Relaxed crystal structures

Sn2Ge2O7 (P-1), relaxed in r2SCAN:
{"group": "P-1", "cell": {"a": 6.834, "b": 6.854, "c": 13.157, "alpha": 80.64, "beta": 83.79, "gamma": 81.94}, "sites": [["Sn", "2i", 0.0761, 0.1871, 0.1388], ["Sn", "2i", 0.1417, 0.4125, 0.347], ["Sn", "2i", 0.3407, 0.259, 0.642], ["Sn", "2i", 0.4325, 0.7446, 0.1304], ["Ge", "2i", 0.064, 0.2904, 0.8728], ["Ge", "2i", 0.1432, 0.8919, 0.3693], ["Ge", "2i", 0.3527, 0.7721, 0.5761], ["Ge", "2i", 0.4402, 0.7947, 0.8014], ["O", "2i", 0.0534, 0.4753, 0.1817], ["O", "2i", 0.0439, 0.2541, 0.6334], ["O", "2i", 0.0781, 0.1284, 0.2992], ["O", "2i", 0.0977, 0.8812, 0.138], ["O", "2i", 0.1455, 0.2893, 0.9917], ["O", "2i", 0.1877, 0.9234, 0.4944], ["O", "2i", 0.2182, 0.7833, 0.8763], ["O", "2i", 0.2498, 0.5583, 0.6293], ["O", "2i", 0.2898, 0.23, 0.7979], ["O", "2i", 0.3661, 0.7669, 0.3153], ["O", "2i", 0.3899, 0.0903, 0.1443], ["O", "2i", 0.3807, 0.9309, 0.67], ["O", "2i", 0.4177, 0.2679, 0.4918], ["O", "2i", 0.4351, 0.4212, 0.2391]]}

Sn5(PO4)6 (R3), relaxed in r2SCAN:
{"group": "R3", "cell": {"a": 8.369, "c": 23.252}, "sites": [["Sn", "3a", 0, 0, 0.0067], ["Sn", "3a", 0, 0, 0.1492], ["Sn", "3a", 0, 0, 0.8523], ["Sn", "3a", 0, 0, 0.6491], ["Sn", "3a", 0, 0, 0.3483], ["P", "9b", 0.2904, 0.0004, 0.2503], ["P", "9b", -0.2887, -0.0022, 0.7478], ["O", "9b", 0.1973, -0.0126, 0.1926], ["O", "9b", -0.1992, 0.0063, 0.8054], ["O", "9b", 0.0884, -0.1409, 0.7], ["O", "9b", -0.0869, 0.1427, 0.2979], ["O", "9b", 0.1655, 0.194, 0.0873], ["O", "9b", -0.1667, -0.2019, 0.9097], ["O", "9b", -0.1406, -0.2253, 0.5997], ["O", "9b", 0.1445, 0.2243, 0.3989]]}

ZnSn5(PO4)6 (R3), relaxed in r2SCAN:
{"group": "R3", "cell": {"a": 8.412, "c": 23.495}, "sites": [["Sn", "3a", 0, 0, 0.007], ["Sn", "3a", 0, 0, 0.4666], ["Sn", "3a", 0, 0, 0.1494], ["Sn", "3a", 0, 0, 0.8507], ["Sn", "3a", 0, 0, 0.6455], ["Zn", "3a", 0, 0, 0.3308], ["P", "9b", 0.2947, 0.0023, 0.2477], ["P", "9b", -0.2904, -0.004, 0.7463], ["O", "9b", 0.1965, -0.0205, 0.1898], ["O", "9b", -0.2006, -0.0019, 0.8025], ["O", "9b", 0.0715, -0.1542, 0.696], ["O", "9b", -0.0901, 0.1498, 0.294], ["O", "9b", 0.1666, 0.1854, 0.0853], ["O", "9b", -0.1634, -0.2084, 0.9037], ["O", "9b", -0.1421, -0.2205, 0.596], ["O", "9b", 0.1475, 0.2107, 0.4026]]}

Sn(PO4)F (C2/c), relaxed in r2SCAN:
{"group": "C2/c", "cell": {"a": 6.98, "b": 7.915, "c": 7.585, "beta": 118.76}, "sites": [["Sn", "4b", 0, 0.5, 0], ["P", "4e", 0, 0.1671, 0.25], ["F", "4e", 0, 0.6001, 0.25], ["O", "8f", 0.1841, 0.0549, 0.4014], ["O", "8f", 0.0925, 0.2773, 0.1412]]}

Sn3SiO4(PO4)2 (P1), relaxed in r2SCAN:
{"group": "P1", "cell": {"a": 9.292, "b": 9.288, "c": 9.299, "alpha": 53.95, "beta": 54.05, "gamma": 54.41}, "sites": [["Sn", "1a", 0.015, 0.015, 0.015], ["Sn", "1a", 0.4829, 0.4903, 0.4408], ["Sn", "1a", 0.1636, 0.1552, 0.1282], ["Sn", "1a", 0.8671, 0.8514, 0.8343], ["Sn", "1a", 0.6676, 0.6542, 0.6224], ["Sn", "1a", 0.3503, 0.3456, 0.3231], ["P", "1a", 0.5545, 0.9603, 0.2295], ["P", "1a", 0.2632, 0.5469, 0.9334], ["P", "1a", 0.9665, 0.2521, 0.5223], ["P", "1a", 0.4733, 0.0389, 0.7302], ["Si", "1a", 0.7649, 0.4665, 0.0109], ["Si", "1a", 0.0452, 0.7548, 0.4401], ["O", "1a", 0.3988, 0.9882, 0.1907], ["O", "1a", 0.2315, 0.3894, 0.9535], ["O", "1a", 0.9957, 0.2174, 0.363], ["O", "1a", 0.623, 0.0161, 0.7699], ["O", "1a", 0.7951, 0.622, 0.0058], ["O", "1a", 0.0216, 0.7934, 0.5991], ["O", "1a", 0.7851, 0.4848, 0.8189], ["O", "1a", 0.8609, 0.7814, 0.4356], ["O", "1a", 0.486, 0.8612, 0.7437], ["O", "1a", 0.2264, 0.5257, 0.1293], ["O", "1a", 0.1576, 0.2179, 0.5098], ["O", "1a", 0.539, 0.1502, 0.2013], ["O", "1a", 0.273, 0.1155, 0.8741], ["O", "1a", 0.9215, 0.2542, 0.0863], ["O", "1a", 0.133, 0.9058, 0.2263], ["O", "1a", 0.7494, 0.8866, 0.0864], ["O", "1a", 0.1219, 0.7418, 0.8573], ["O", "1a", 0.8845, 0.1113, 0.7172], ["O", "1a", 0.4679, 0.5305, 0.7966], ["O", "1a", 0.8288, 0.4569, 0.4998], ["O", "1a", 0.5318, 0.8182, 0.4352], ["O", "1a", 0.5532, 0.4632, 0.1862], ["O", "1a", 0.2162, 0.5407, 0.4475], ["O", "1a", 0.4814, 0.2006, 0.5262]]}

SnPO4 (C2), relaxed in r2SCAN:
{"group": "C2", "cell": {"a": 8.309, "b": 5.32, "c": 7.811, "beta": 98.59}, "sites": [["Sn", "2a", 0, 0, 0], ["Sn", "2b", 0, 0.156, 0.5], ["P", "4c", 0.3855, 0.0044, 0.2058], ["O", "4c", 0.2437, -0.0048, 0.0584], ["O", "4c", 0.3411, -0.0299, 0.3875], ["O", "4c", 0.4819, 0.2485, 0.1933], ["O", "4c", 0.501, -0.2244, 0.1862]]}

SnPO4 (P21/c), relaxed in r2SCAN:
{"group": "P2_1/c", "cell": {"a": 4.883, "b": 15.014, "c": 9.921, "beta": 117.6}, "sites": [["Sn", "4e", 0.0932, 0.099, 0.4213], ["Sn", "4e", 0.1767, 0.1415, 0.9481], ["P", "4e", 0.1795, 0.7395, 0.8922], ["P", "4e", 0.4606, 0.524, 0.7048], ["O", "4e", 0.0253, 0.6786, 0.4212], ["O", "4e", 0.0679, 0.7327, 0.719], ["O", "4e", 0.1168, 0.6539, 0.9551], ["O", "4e", 0.1252, 0.5423, 0.6726], ["O", "4e", 0.3259, 0.0055, 0.624], ["O", "4e", 0.4226, 0.1071, 0.84], ["O", "4e", 0.4664, 0.2483, 0.0355], ["O", "4e", 0.4718, 0.0613, 0.122]]}

PbSn3(PO4)4 (P21), relaxed in PBEsol:
{"group": "P2_1", "cell": {"a": 4.863, "b": 14.907, "c": 9.899, "beta": 116.99}, "sites": [["Sn", "2a", 0.0851, 0.099, 0.1678], ["Pb", "2a", 0.8716, 0.9, 0.3422], ["Sn", "2a", 0.1766, 0.1464, 0.6989], ["Sn", "2a", 0.8182, 0.8642, 0.8026], ["P", "2a", 0.1772, 0.7444, 0.6413], ["P", "2a", 0.8221, 0.2675, 0.8587], ["P", "2a", 0.46, 0.5292, 0.456], ["P", "2a", 0.5475, 0.4826, 0.0449], ["O", "2a", 0.027, 0.6825, 0.1686], ["O", "2a", 0.9829, 0.3283, 0.3341], ["O", "2a", 0.0717, 0.7405, 0.4665], ["O", "2a", 0.9255, 0.2723, 0.0324], ["O", "2a", 0.1051, 0.6572, 0.6979], ["O", "2a", 0.8853, 0.3533, 0.7955], ["O", "2a", 0.1168, 0.5445, 0.42], ["O", "2a", 0.8897, 0.4667, 0.0809], ["O", "2a", 0.3423, 0.0104, 0.3728], ["O", "2a", 0.6531, 1.003, 0.1258], ["O", "2a", 0.4264, 0.1147, 0.5886], ["O", "2a", 0.5677, 0.8967, 0.912], ["O", "2a", 0.4617, 0.2565, 0.7833], ["O", "2a", 0.533, 0.7554, 0.7169], ["O", "2a", 0.4769, 0.0673, 0.8708], ["O", "2a", 0.5165, 0.9431, 0.6257]]}

SrSn3(PO4)4 (P21), relaxed in PBEsol:
{"group": "P2_1", "cell": {"a": 4.84, "b": 14.79, "c": 9.823, "beta": 116.64}, "sites": [["Sn", "2a", 0.0805, 0.099, 0.1619], ["Sr", "2a", 0.8548, 0.905, 0.3573], ["Sn", "2a", 0.1816, 0.1493, 0.7013], ["Sn", "2a", 0.8164, 0.8663, 0.8044], ["P", "2a", 0.1732, 0.7463, 0.6396], ["P", "2a", 0.8239, 0.2708, 0.8571], ["P", "2a", 0.4559, 0.5313, 0.4567], ["P", "2a", 0.5497, 0.485, 0.0421], ["O", "2a", 0.0261, 0.6827, 0.1661], ["O", "2a", 0.9931, 0.3322, 0.3409], ["O", "2a", 0.0724, 0.7434, 0.4647], ["O", "2a", 0.9224, 0.2744, 0.0324], ["O", "2a", 0.0938, 0.6594, 0.6957], ["O", "2a", 0.8931, 0.3549, 0.7924], ["O", "2a", 0.1089, 0.5441, 0.4193], ["O", "2a", 0.896, 0.4708, 0.0811], ["O", "2a", 0.3586, 0.0107, 0.3717], ["O", "2a", 0.6462, 0.005, 0.1288], ["O", "2a", 0.4291, 0.1176, 0.5864], ["O", "2a", 0.5605, 0.8977, 0.9131], ["O", "2a", 0.4627, 0.2601, 0.7803], ["O", "2a", 0.5292, 0.757, 0.7186], ["O", "2a", 0.482, 0.0693, 0.8722], ["O", "2a", 0.5113, 0.9448, 0.6245]]}

Sn3Ge(PO4)4 (P21), relaxed in r2SCAN:
{"group": "P2_1", "cell": {"a": 4.88, "b": 14.979, "c": 9.899, "beta": 118.1}, "sites": [["Sn", "2a", 0.1151, 0.099, 0.1665], ["Ge", "2a", 0.9509, 0.901, 0.3112], ["Sn", "2a", 0.1811, 0.1297, 0.6955], ["Sn", "2a", 0.8322, 0.848, 0.8024], ["P", "2a", 0.1816, 0.728, 0.6449], ["P", "2a", 0.8211, 0.2501, 0.8549], ["P", "2a", 0.4575, 0.5105, 0.4567], ["P", "2a", 0.5255, 0.4644, 0.0421], ["O", "2a", 0.0115, 0.6706, 0.1714], ["O", "2a", 0.9677, 0.3117, 0.3281], ["O", "2a", 0.0754, 0.7176, 0.4736], ["O", "2a", 0.928, 0.2547, 0.0296], ["O", "2a", 0.1177, 0.645, 0.7146], ["O", "2a", 0.8868, 0.339, 0.8005], ["O", "2a", 0.1217, 0.529, 0.424], ["O", "2a", 0.8608, 0.4463, 0.0727], ["O", "2a", 0.3251, -0.008, 0.3696], ["O", "2a", 0.6985, 0.9812, 0.1304], ["O", "2a", 0.4249, 0.0939, 0.587], ["O", "2a", 0.5851, 0.8814, 0.9095], ["O", "2a", 0.47, 0.2363, 0.7776], ["O", "2a", 0.5414, 0.7386, 0.7197], ["O", "2a", 0.4818, 0.0509, 0.8762], ["O", "2a", 0.5312, 0.926, 0.6276]]}

Sn3SiO4(PO4)2 (P212121), relaxed in r2SCAN:
{"group": "P2_12_12_1", "cell": {"a": 9.879, "b": 10.152, "c": 9.986}, "sites": [["Sn", "4a", 0.3348, 0.2352, 0.2341], ["Sn", "4a", 0.58, 0.5983, 0.5797], ["Sn", "4a", 0.8455, 0.8447, 0.8703], ["Si", "4a", 0.6152, 0.4559, 0.2549], ["P", "4a", 0.2685, 0.6199, 0.4524], ["P", "4a", 0.4729, 0.2781, 0.6362], ["O", "4a", 0.6468, 0.5402, 0.3921], ["O", "4a", 0.4136, 0.6644, 0.4795], ["O", "4a", 0.4955, 0.4275, 0.6415], ["O", "4a", 0.7519, 0.4432, 0.1729], ["O", "4a", 0.1682, 0.7283, 0.5024], ["O", "4a", 0.4949, 0.2191, 0.7756], ["O", "4a", 0.5475, 0.3114, 0.2816], ["O", "4a", 0.2513, 0.5959, 0.3025], ["O", "4a", 0.3289, 0.2466, 0.5837], ["O", "4a", 0.5181, 0.5592, 0.1751], ["O", "4a", 0.2347, 0.4996, 0.5344], ["O", "4a", 0.5791, 0.2151, 0.5459]]}
